Relaxed point defects in Mn2FeC6N6 (P-31m)

Each is one defect in a periodic cell, named by the atoms that it adds and removes. Nearby atoms may have rearranged, and its site needn't be the most stable one. Unless it was free, the lattice is the bulk crystal's, which may come from another functional.

One interstitial H atom (C24Fe4HMn8N24, net moment 1 μB), relaxed in r2SCAN with the lattice free:
61
Lattice="2.9599 5.1483 -0.0001 -5.9525 0.019 0.0091 -0.0385 0.0225 25.8691" pbc="T T T"
Mn -3.011 1.706 0.031
Mn -0.036 3.417 0.028
N -1.171 1.951 1.262
N 1.803 3.154 1.259
N -0.742 5.133 1.264
C -0.757 1.242 2.103
C 2.208 3.863 2.103
C -1.558 5.141 2.109
Fe 2.937 5.128 3.254
C 0.705 1.245 4.406
C -2.282 3.884 4.416
C 1.479 5.134 4.409
N 1.11 1.954 5.25
N -1.868 3.176 5.256
N 0.662 5.142 5.253
Mn -3.002 1.71 6.496
Mn -0.027 3.421 6.492
N -1.161 1.955 7.727
N -4.14 3.177 7.732
N -0.732 5.137 7.73
C -0.747 1.247 8.568
C -3.735 3.887 8.576
C -1.548 5.145 8.574
Fe -3.006 5.151 9.728
C -5.242 1.266 10.883
C -2.278 3.883 10.878
C 1.486 5.137 10.873
N -4.843 1.976 11.73
N -1.87 3.169 11.717
N 0.669 5.145 11.716
Mn -3.012 1.718 12.964
Mn -0.032 3.412 12.952
N -0.782 5.118 14.139
N -1.197 1.959 14.211
N 1.783 3.174 14.216
C -1.609 5.091 14.974
C -0.758 1.268 15.056
C 2.174 3.89 15.067
Fe -3 5.162 16.191
H -3.942 1.676 16.529
C -4.807 1.406 17.156
C -1.402 0.057 17.418
C -2.288 3.92 17.364
N -1.922 3.185 18.211
N 0.723 5.152 18.248
N -4.882 1.818 18.319
Mn -3.075 1.747 19.433
Mn -0.083 3.424 19.442
N -1.25 1.974 20.687
N 1.77 3.181 20.651
N -0.783 5.153 20.673
C -0.818 1.263 21.516
C 2.169 3.887 21.501
C -1.603 5.164 21.514
Fe 2.888 5.147 22.658
C 0.658 1.264 23.811
C -2.329 3.903 23.818
C 1.432 5.15 23.814
N 1.064 1.973 24.655
N -1.915 3.194 24.659
N 0.616 5.16 24.659

One interstitial Cu atom (C36CuFe6Mn12N36, net moment 1 μB), relaxed in r2SCAN with the lattice free:
91
Lattice="0.0164 10.3183 -0.0601 8.9491 -5.1449 0.0616 5.9268 0.0834 -13.0063" pbc="T T T"
Mn 8.897 1.868 -12.973
Mn 5.929 3.547 -13.007
Mn 11.869 3.579 -12.975
Mn 11.875 -3.332 -12.942
N 7.87 7.057 -12.272
N 10.721 -1.827 -11.782
N 8.192 0.092 -11.818
N 14.155 0.152 -11.783
N 13.759 3.306 -11.817
N 7.776 3.364 -11.773
N 11.135 5.308 -11.769
N 13.746 -3.096 -11.683
N 10.769 2.056 -11.724
C 7.842 7.104 -11.1
C 7.393 0.084 -10.958
C 5.217 9.139 -11.019
C 11.16 -1.163 -10.918
C 13.361 0.107 -10.918
C 5.206 1.343 -10.9
C 11.176 1.351 -10.876
C 8.198 4.017 -10.885
C 10.351 5.273 -10.887
Fe 5.955 0.045 -9.769
Fe 11.919 0.065 -9.734
Fe 9 5.119 -9.606
Cu 7.742 7.258 -9.301
C 6.706 -1.262 -8.663
C 12.664 -1.219 -8.583
C 4.515 0.013 -8.584
C 10.472 0.021 -8.563
C 6.703 1.276 -8.585
C 12.676 1.296 -8.56
C 9.73 3.852 -8.526
C 7.52 5.149 -8.5
C 9.722 6.414 -8.503
N 4.12 3.232 -7.787
N 4.169 7.115 -7.766
N 7.094 -1.94 -7.749
N 3.722 -0.011 -7.718
N 9.664 -0.026 -7.711
N 7.119 1.953 -7.72
N 10.144 3.14 -7.675
N 6.662 5.125 -7.678
N 10.152 -3.177 -7.618
Mn 3.022 1.728 -6.505
Mn 8.977 1.748 -6.475
Mn 5.974 3.434 -6.511
Mn 5.927 6.847 -6.454
Mn 2.984 8.601 -6.532
Mn 9.021 -1.685 -6.41
N 4.853 1.961 -5.289
N 7.821 3.222 -5.254
N 7.808 7.186 -5.329
N 4.825 8.351 -5.276
N 10.823 -1.959 -5.176
N 8.271 0.029 -5.222
N 10.811 1.985 -5.194
N 5.276 5.142 -5.232
N 11.24 5.193 -5.248
C 8.204 6.501 -4.458
C 5.237 -1.257 -4.383
C 7.445 0.015 -4.386
C 5.256 1.264 -4.433
C 2.281 3.892 -4.393
C 8.208 3.965 -4.432
C 4.458 5.145 -4.389
C 10.399 5.23 -4.429
C 2.272 6.419 -4.417
Fe 2.998 5.162 -3.25
Fe 8.924 5.253 -3.29
Fe 5.971 0.022 -3.249
C 9.656 3.988 -2.16
C 4.503 0.061 -2.115
C 6.675 1.311 -2.115
C 3.712 3.927 -2.059
C 1.503 5.158 -2.147
C 7.474 5.231 -2.11
C 3.747 6.453 -2.144
C 9.649 -3.822 -2.048
C 6.689 -1.227 -2.046
N 0.631 5.133 -1.362
N 4.204 7.196 -1.358
N 1.129 8.411 -1.399
N 3.677 0.095 -1.28
N 7.06 2.043 -1.28
N 7.082 -1.913 -1.179
N 1.122 1.988 -1.238
N 4.11 3.239 -1.194
N 6.685 5.199 -1.241
Mn 3.012 -1.659 -0.152
Mn 8.912 1.742 -0.149

One interstitial F atom (C36FFe6Mn12N36, net moment 1 μB), relaxed in r2SCAN with the lattice free:
91
Lattice="8.9203 5.1679 -0.029 8.9318 -5.1875 -0.0115 -2.9406 -5.1513 -12.8647" pbc="T T T"
Mn 11.879 -3.44 -12.87
Mn 3.002 -1.721 -12.882
Mn 0.179 -6.792 -12.811
Mn 5.964 -3.459 -12.824
N 4.925 -8.446 -11.759
N 1.71 -7.103 -11.746
N 5.207 -5.215 -11.658
N 11.183 -5.221 -11.69
N 1.85 -3.24 -11.705
N 7.78 -3.213 -11.667
N 7.814 -7.182 -11.642
N -0.623 -5.307 -11.635
N 4.816 -1.992 -11.628
C 2.204 -3.997 -10.874
C 14.244 -3.953 -10.916
C 8.205 -6.452 -10.808
C 4.372 -5.226 -10.826
C 10.378 -5.198 -10.835
C 8.199 -3.916 -10.824
C 5.251 -1.271 -10.809
C 7.474 -0.076 -10.823
C 2.285 -6.762 -10.668
F 11.742 -2.753 -10.112
Fe 2.929 -5.189 -9.661
Fe 8.927 -5.177 -9.669
Fe 6.007 0.006 -9.695
C 3.659 -3.869 -8.564
C 4.526 0.052 -8.552
C 9.658 -6.439 -8.523
C 1.473 -5.177 -8.521
C 7.472 -5.163 -8.512
C 9.647 -3.917 -8.502
C 6.694 -1.248 -8.504
C 6.709 1.298 -8.548
C 3.698 -6.337 -8.419
N 6.661 -5.145 -7.663
N 4.095 -3.168 -7.723
N 1.139 -1.965 -7.675
N 7.075 -1.964 -7.656
N 9.583 -0.003 -7.696
N 3.707 0.067 -7.711
N 7.077 2.02 -7.699
N 10.038 -3.214 -7.646
N 13.039 -1.849 -7.586
Mn 5.934 -3.437 -6.456
Mn 11.915 -3.414 -6.465
Mn 2.99 -1.692 -6.483
Mn 8.931 1.724 -6.472
Mn 5.975 -6.868 -6.411
Mn 8.929 -1.726 -6.436
N 7.817 -7.172 -5.186
N 11.211 -5.168 -5.239
N 5.279 -5.14 -5.174
N 1.858 -3.167 -5.225
N 7.801 -3.217 -5.193
N 13.749 -3.185 -5.22
N 10.773 -1.963 -5.197
N 4.821 -1.947 -5.231
N 8.251 0.003 -5.212
C 10.409 -5.181 -4.381
C 8.213 -3.939 -4.364
C 5.225 -1.238 -4.386
C 11.18 -1.237 -4.37
C 7.425 0.006 -4.378
C 13.371 0.04 -4.371
C 5.238 1.289 -4.377
C 11.177 1.296 -4.404
C 8.237 -6.477 -4.337
Fe 8.964 -5.192 -3.199
Fe 5.964 0.024 -3.231
Fe 11.902 0.049 -3.229
C 7.49 -5.184 -2.055
C 9.672 -3.881 -2.097
C 6.661 -1.258 -2.08
C 12.638 -1.214 -2.087
C 10.439 0.044 -2.081
C 4.518 0.061 -2.075
C 6.724 1.288 -2.099
C 12.572 1.353 -2.102
C 0.862 -1.173 -1.99
N 10.083 -3.139 -1.285
N 13.054 -1.946 -1.269
N 15.562 0.009 -1.272
N 7.159 2.009 -1.278
N 12.925 2.12 -1.283
N 7.039 -1.987 -1.241
N 9.623 0.04 -1.236
N 3.712 0.094 -1.222
N 10.307 3.403 -1.149
Mn 11.903 -3.416 -0.043
Mn 8.904 -1.728 -0.034

One interstitial O atom (C36Fe6Mn12N36O), relaxed in r2SCAN with the lattice free:
91
Lattice="-0.0001 10.3387 0.0002 8.9611 -5.1693 -0.0849 -2.8683 5.1695 -13.0157" pbc="T T T"
Mn 6.01 3.389 -12.895
Mn 6.01 6.929 -12.895
N 1.919 3.2 -11.854
N 1.919 7.119 -11.853
N 2.305 10.329 -11.895
N 4.831 1.937 -11.794
N -0.677 5.159 -11.833
N 4.831 8.381 -11.794
N -1.052 8.259 -11.713
N -1.052 12.398 -11.713
N 5.339 5.159 -11.61
C 5.285 1.24 -10.965
C 2.269 3.895 -10.973
C -1.464 5.159 -10.962
C 2.269 6.423 -10.973
C 5.285 9.079 -10.965
C 1.519 10.329 -11.02
C -0.644 9.031 -10.928
C -0.644 11.626 -10.928
C 4.449 5.159 -10.849
Fe 6.057 -0.01 -9.839
Fe 2.953 5.159 -9.776
Fe 0.09 10.329 -9.822
C 6.799 -1.285 -8.703
C 4.623 -0.01 -8.659
C 6.799 1.265 -8.702
C 0.823 9.068 -8.671
C -1.367 10.329 -8.657
C 0.823 11.589 -8.671
C 3.716 3.9 -8.635
C 1.499 5.159 -8.624
C 3.716 6.419 -8.635
N 7.193 -2.007 -7.865
N 7.193 1.987 -7.865
N 6.771 5.159 -7.904
N 3.807 -0.01 -7.813
N 1.221 1.958 -7.823
N 4.199 3.198 -7.827
N 0.705 5.159 -7.758
N 4.199 7.121 -7.827
N 1.221 8.36 -7.823
Mn 3.077 1.677 -6.605
Mn 6.081 3.437 -6.623
Mn 6.081 6.881 -6.623
Mn 3.077 8.641 -6.605
Mn 0.068 3.433 -6.537
Mn 0.068 6.885 -6.537
N 4.942 1.954 -5.368
N 1.988 3.175 -5.448
N 5.541 5.159 -5.363
N 1.988 7.144 -5.448
N 4.942 8.365 -5.368
N -0.716 5.159 -5.287
N -1.012 8.34 -5.288
N 2.315 10.329 -5.296
N -1.012 12.317 -5.288
C 2.551 3.889 -4.708
C 2.551 6.429 -4.708
C 5.304 -1.275 -4.495
C 7.458 -0.01 -4.5
C 5.304 1.255 -4.495
C 4.72 5.159 -4.516
C -0.645 9.056 -4.432
C 1.523 10.329 -4.427
C -0.645 11.601 -4.432
Fe 3.219 5.159 -3.549
Fe 6 -0.01 -3.315
Fe 0.044 10.329 -3.259
O 1.222 5.159 -3.03
C 4.519 -0.01 -2.16
C 3.74 3.901 -2.247
C 7.519 5.159 -2.195
C 3.74 6.418 -2.247
C 6.703 -1.276 -2.134
C 0.726 1.271 -2.084
C 6.703 1.256 -2.134
C 0.726 9.047 -2.084
C 0.952 5.159 -1.874
N 6.7 5.159 -1.351
N 7.074 -1.976 -1.266
N 3.702 -0.01 -1.313
N 7.074 1.956 -1.266
N 4.04 3.222 -1.335
N 4.04 7.096 -1.335
N 1.08 1.998 -1.229
N 1.08 8.321 -1.229
N 0.662 5.159 -0.725
Mn 2.941 1.713 -0.057
Mn 5.908 3.443 -0.093
Mn 5.908 6.875 -0.093
Mn 2.941 8.606 -0.057

One interstitial Mg atom (C36Fe6MgMn12N36, net moment 2 μB), relaxed in r2SCAN with the lattice free:
91
Lattice="8.9469 5.1876 -0.018 8.9447 -5.1839 -0.0194 -2.9539 5.1825 -12.915" pbc="T T T"
N 7.817 3.207 -11.795
N 5.296 5.127 -11.769
N 11.289 5.192 -11.751
N 7.827 7.153 -11.753
N 4.907 2.012 -11.74
N 1.885 3.19 -11.72
N -0.686 5.162 -11.746
N 1.847 7.155 -11.745
N 4.841 8.344 -11.74
C 8.285 3.907 -10.974
C 7.434 -0.039 -10.93
C 5.269 1.25 -10.924
C 2.293 3.908 -10.882
C 14.187 3.883 -10.926
C 4.467 5.194 -10.938
C 10.466 5.197 -10.907
C 2.255 6.446 -10.899
C 8.246 6.434 -10.92
Fe 5.977 -0.028 -9.774
Fe 3.017 5.197 -9.757
Fe 8.986 5.165 -9.791
Mn 5.908 3.686 -8.794
C 6.741 1.245 -8.676
C 7.369 4.996 -8.725
C 6.708 -1.281 -8.61
C 4.517 -0.005 -8.607
C 3.932 3.943 -8.62
C 9.697 3.92 -8.612
C 1.591 5.156 -8.572
C 9.625 6.422 -8.588
C 3.726 6.479 -8.605
N 7.174 2.037 -7.913
N 7.125 -1.969 -7.757
N 3.705 0.016 -7.761
N 9.712 -0.013 -7.751
N 13.074 2.009 -7.782
N 10.103 3.217 -7.759
N 1.086 1.947 -7.726
N 4.126 3.174 -7.684
N 6.665 5.251 -7.737
Mn 8.995 1.731 -6.554
Mn 2.947 1.751 -6.543
Mn 0.015 3.46 -6.514
Mn 11.948 3.469 -6.543
Mn 6.018 6.915 -6.548
Mn 5.879 3.499 -6.201
N 8.217 0.037 -5.319
N 10.794 2 -5.283
N 1.844 3.227 -5.271
N 7.806 3.183 -5.291
N 13.785 3.203 -5.311
N 11.233 5.189 -5.304
N 7.838 7.191 -5.265
N 4.774 1.983 -5.185
N 5.28 5.267 -5.194
C 7.418 0.006 -4.458
C 8.226 3.901 -4.457
C 10.416 5.175 -4.461
C 5.245 -1.287 -4.44
C 11.19 -1.244 -4.448
C 13.377 0.057 -4.399
C 5.21 1.242 -4.383
C 11.187 1.29 -4.434
C 8.233 6.452 -4.443
Fe 5.971 -0.028 -3.276
Fe 11.91 0.02 -3.282
Fe 8.953 5.161 -3.305
C 9.683 3.895 -2.153
C 6.714 -1.297 -2.134
C 12.641 -1.262 -2.146
C 4.516 -0.038 -2.119
C 10.445 -0.006 -2.141
C 0.727 1.243 -2.133
C 6.697 1.242 -2.125
C 12.64 1.272 -2.122
C 7.491 5.164 -2.146
N 10.061 -3.215 -1.316
N 7.124 -2.005 -1.293
N 13.057 -1.99 -1.323
N 3.689 -0.025 -1.285
N 9.624 -0.034 -1.305
N 15.62 -0.013 -1.321
N 7.098 1.969 -1.294
N 13.072 1.977 -1.288
N 10.088 3.183 -1.311
Mg 8.956 -1.74 -0.108
Mn 2.984 1.706 -0.068
Mn 8.953 1.718 -0.071
Mn 14.909 1.719 -0.067
Mn 5.948 3.45 -0.051
Mn 11.935 3.437 -0.051
